Relaxed structures: R-3m RbLuO2(0001) on R-3m RbDyO2(0001)

2 cells of RbLuO2(0001) on 2 of RbDyO2(0001), with [11-20] along [11-20]; the film is strained by +3.0% and +3.0% in the plane and −1.4% along its normal. The learned potential PET-MAD placed the film on the substrate, for up to three pairs of terminations. DFT then relaxed up to 6 Å on each side of the interface, with the rest of the substrate held and the rest of the film rigid, and the same atoms of each slab alone.

The interface (6 Dy, 6 Lu, 24 O and 12 Rb atoms), relaxed in r2SCAN+rVV10:
48
Lattice="-1.7332 3.002 0 -5.1997 -3.002 0 0 0 51.2" pbc="T T F"
Rb -3.597 -0.077 6.544
O -1.802 -1.038 8.379
O -5.159 -0.974 8.49
Dy -1.727 1.007 9.474
Dy -3.483 -2.008 9.621
O -3.446 0.015 10.742
O -0.04 -0.021 10.69
Rb -5.2 -1.001 12.788
Rb -1.733 -1.001 12.788
O -3.466 -2.001 14.882
O -1.733 1.001 14.882
Dy -3.466 0 16.026
Dy 0 0 16.026
O -5.2 -1.001 17.171
O -1.733 -1.001 17.171
Rb -3.466 -2.001 19.264
Rb -1.733 1.001 19.264
O -5.199 -3.001 21.367
O -3.466 0.001 21.367
Dy -5.199 -1 22.509
Dy -1.733 -1 22.509
O -3.466 -2 23.654
O -1.733 1.002 23.654
Rb -6.93 0.001 25.744
Rb -3.468 0.003 25.743
O -3.468 -1.998 27.844
O -1.735 1.004 27.844
Lu -5.203 -0.998 28.92
Lu -1.736 -0.998 28.92
O -3.468 0.003 29.997
O -0.002 0.003 29.997
Rb -3.468 -1.997 32.098
Rb -1.735 1.005 32.098
O -5.201 -0.995 34.198
O -1.734 -0.995 34.198
Lu -5.201 -2.997 35.276
Lu -3.467 0.005 35.276
O -3.467 -1.997 36.355
O -1.734 1.005 36.355
Rb -5.202 -0.996 38.453
Rb -1.735 -0.996 38.453
O -5.177 -2.986 40.491
O -3.489 -0.009 40.533
Lu -1.744 0.999 41.585
Lu -3.446 -1.986 41.69
O -5.256 -1.03 42.743
O -1.688 -0.971 42.653
Rb -0.086 -0.048 44.6

The strained slab of R-3m RbLuO2(0001) alone (6 Lu, 12 O and 6 Rb atoms), relaxed in r2SCAN+rVV10:
24
Lattice="-1.7332 3.002 0 -5.1997 -3.002 0 0 0 32" pbc="T T F"
Rb -5.104 -2.934 6.762
O -1.676 1.048 8.534
O -3.517 -2.016 8.64
Lu -1.759 -1.001 9.587
Lu -5.19 -0.981 9.704
O -3.441 0.029 10.701
O -0.028 -0.002 10.751
Rb -3.47 -1.989 12.823
Rb -1.736 1.013 12.823
O -5.202 -0.987 14.924
O -1.736 -0.987 14.924
Lu -5.202 -2.989 16.002
Lu -3.469 0.013 16.002
O -3.469 -1.989 17.081
O -1.736 1.013 17.081
Rb -5.203 -0.988 19.179
Rb -1.736 -0.988 19.179
O -5.179 -2.978 21.216
O -3.49 -0.001 21.258
Lu -1.746 1.007 22.31
Lu -3.447 -1.978 22.416
O -1.69 -0.963 23.379
O -5.258 -1.022 23.469
Rb -0.087 -0.04 25.325
